Relaxed crystal structures

Ti4O7 (P-1), relaxed in HSE06:
{"group": "P-1", "cell": {"a": 5.646, "b": 6.936, "c": 7.12, "alpha": 63.57, "beta": 71.06, "gamma": 75.5}, "sites": [["Ti", "2i", 0.1821, 0.1027, 0.2567], ["Ti", "2i", 0.195, 0.1014, 0.7562], ["Ti", "2i", 0.2786, 0.63, 0.5931], ["Ti", "2i", 0.2875, 0.6308, 0.0929], ["O", "2i", 0.0195, 0.1668, 0.5305], ["O", "2i", 0.0868, 0.3801, 0.7602], ["O", "2i", 0.1769, 0.781, 0.7977], ["O", "2i", 0.2074, 0.9483, 0.0561], ["O", "2i", 0.3592, 0.3434, 0.0842], ["O", "2i", 0.3996, 0.532, 0.3462], ["O", "2i", 0.4744, 0.8896, 0.3709]]}

NaFeTi3O8 (Cm), relaxed in HSE06:
{"group": "Cm", "cell": {"a": 12.253, "b": 3.792, "c": 6.489, "beta": 107.33}, "sites": [["Na", "2a", 0, 0, 0], ["Fe", "2a", 0.304, 0, 0.7387], ["Ti", "2a", 0.4036, 0, 0.3226], ["Ti", "2a", 0.6075, 0, 0.7301], ["Ti", "2a", 0.7066, 0, 0.3222], ["O", "2a", 0.1389, 0, 0.747], ["O", "2a", 0.2412, 0, 0.37], ["O", "2a", 0.3829, 0, 0.0386], ["O", "2a", 0.4518, 0, 0.6683], ["O", "2a", 0.5649, 0, 0.4011], ["O", "2a", 0.6345, 0, 0.0418], ["O", "2a", 0.7667, 0, 0.6793], ["O", "2a", 0.8681, 0, 0.3274]]}
